Relaxed structures from a DFT study of gaseous RhCl(CO); name: carbonylchlororhodium

They can include metastable forms and fragments. An ion may have rearranged or come apart. Learned potentials proposed many of the starting structures.

The cation of RhCl(CO) (1 C, 1 Cl, 1 O and 1 Rh atoms, charge +1, doublet), relaxed in ωB97X-D3(BJ):
4
pbc="F F F"
Rh 1.25 0.415 0.288
Cl 0.775 -1.598 0.952
C -0.492 0.568 -0.419
O -1.533 0.615 -0.822

The anion of RhCl(CO) (1 C, 1 Cl, 1 O and 1 Rh atoms, charge -1, doublet), relaxed in ωB97X-D3(BJ):
4
pbc="F F F"
Rh 0.413 -0.323 0.297
Cl 2.017 -1.569 1.503
C -0.818 0.636 -0.611
O -1.611 1.257 -1.19
